Relaxed surfaces of Ti2NbSb (P4/mmm)

Miller indices refer to the conventional cell with roughly a = 3.5 Å, c = 5.9 Å. A slab's termination, or an adsorbate's site, needn't be the most stable one. Unless it was free, the lattice is the bulk crystal's, which may come from another functional.

A (001) slab (6 Nb, 6 Sb and 12 Ti atoms), relaxed in PBEsol:
24
Lattice="4.8746 0 0 0 4.8746 0 0 0 32.5384" pbc="T T F"
Sb 2.437 0 7.456
Ti 0 0 8.829
Ti 2.437 2.437 8.829
Nb 0 2.437 10.334
Nb 2.437 0 10.368
Ti 0 0 11.769
Ti 2.437 2.437 11.769
Sb 2.437 0 13.304
Sb 0 2.437 13.3
Ti 0 0 14.831
Ti 2.437 2.437 14.831
Nb 2.437 0 16.273
Nb 0 2.437 16.266
Ti 0 0 17.707
Ti 2.437 2.437 17.707
Sb 2.437 0 19.238
Sb 0 2.437 19.234
Ti 0 0 20.769
Ti 2.437 2.437 20.769
Nb 2.437 0 22.204
Nb 0 2.437 22.17
Ti 0 0 23.709
Ti 2.437 2.437 23.709
Sb 0 2.437 25.082

A (001) slab (3 Nb, 3 Sb and 6 Ti atoms), relaxed in PBEsol with the first 6 atoms held:
12
Lattice="3.4469 0 0 0 3.4469 0 0 0 31.0167" pbc="T T F"
Sb 1.723 1.723 11.788
Ti 0 0 13.309
Nb 1.723 1.723 14.747
Ti 0 0 16.185
Sb 1.723 1.723 17.707
Ti 0 0 19.229
Ti 0 0 7.438
Nb 1.723 1.723 8.804
Ti 0 0 10.257
Nb 1.723 1.723 20.664
Ti 0 0 22.132
Sb 1.723 1.723 23.62

A (110) slab (6 Nb, 6 Sb and 12 Ti atoms), relaxed in PBEsol:
24
Lattice="4.8746 0 0 0 5.9195 0 0 0 26.9666" pbc="T T F"
Sb 2.437 2.96 7.035
Nb 2.437 0 7.522
Ti 0 1.411 7.552
Ti 0 4.508 7.552
Ti 2.437 1.453 9.779
Ti 2.437 4.466 9.779
Nb 0 0 9.868
Sb 0 2.96 9.863
Sb 2.437 2.96 12.246
Nb 2.437 0 12.256
Ti 0 1.438 12.276
Ti 0 4.482 12.276
Nb 0 0 14.71
Ti 2.437 1.438 14.69
Sb 0 2.96 14.72
Ti 2.437 4.482 14.69
Nb 2.437 0 17.099
Sb 2.437 2.96 17.104
Ti 0 1.453 17.188
Ti 0 4.466 17.188
Nb 0 0 19.444
Ti 2.437 1.411 19.415
Ti 2.437 4.508 19.415
Sb 0 2.96 19.931

A (103) slab (14 Nb, 14 Sb and 28 Ti atoms), relaxed in PBEsol:
56
Lattice="6.8938 0 0 0 11.9151 0 0 0 26.767" pbc="T T F"
Sb 1.723 0.214 7.368
Ti 3.52 2.218 8.043
Ti 6.82 2.218 8.043
Nb 1.723 4.323 8.412
Nb 5.17 4.354 8.435
Ti 0 6.515 8.768
Ti 3.446 6.515 8.768
Sb 1.723 8.877 8.946
Sb 5.17 8.882 8.918
Ti 3.489 11.154 9.409
Ti 6.852 11.154 9.409
Nb 1.723 1.478 10.019
Nb 5.17 1.468 10.015
Ti 3.451 3.676 10.458
Ti 6.89 3.676 10.458
Sb 1.723 5.912 10.879
Sb 5.17 5.92 10.886
Ti 3.45 8.143 11.158
Ti 6.891 8.143 11.158
Nb 1.723 10.377 11.539
Nb 5.17 10.373 11.56
Ti 3.455 0.66 12.011
Ti 6.886 0.66 12.011
Sb 1.723 2.925 12.606
Sb 5.17 2.932 12.626
Ti 0.002 5.191 13.088
Ti 3.444 5.191 13.088
Nb 1.723 7.381 13.381
Nb 5.17 7.373 13.386
Ti 3.449 9.563 13.679
Ti 6.891 9.563 13.679
Sb 1.723 11.823 14.141
Sb 5.17 11.83 14.161
Ti 0.008 2.18 14.756
Ti 3.439 2.18 14.756
Nb 1.723 4.382 15.207
Nb 5.17 4.378 15.228
Ti 0.003 6.612 15.609
Ti 3.444 6.612 15.609
Sb 1.723 8.834 15.881
Sb 5.17 8.843 15.888
Ti 0.004 11.079 16.309
Ti 3.443 11.079 16.309
Nb 5.17 1.361 16.748
Nb 1.723 1.372 16.752
Ti 0.042 3.601 17.358
Ti 3.405 3.601 17.358
Sb 1.723 5.873 17.849
Sb 5.17 5.878 17.821
Ti 0 8.24 17.999
Ti 3.447 8.24 17.999
Nb 1.723 10.401 18.332
Nb 5.17 10.432 18.355
Ti 0.073 0.622 18.724
Ti 3.373 0.622 18.724
Sb 5.17 2.626 19.399
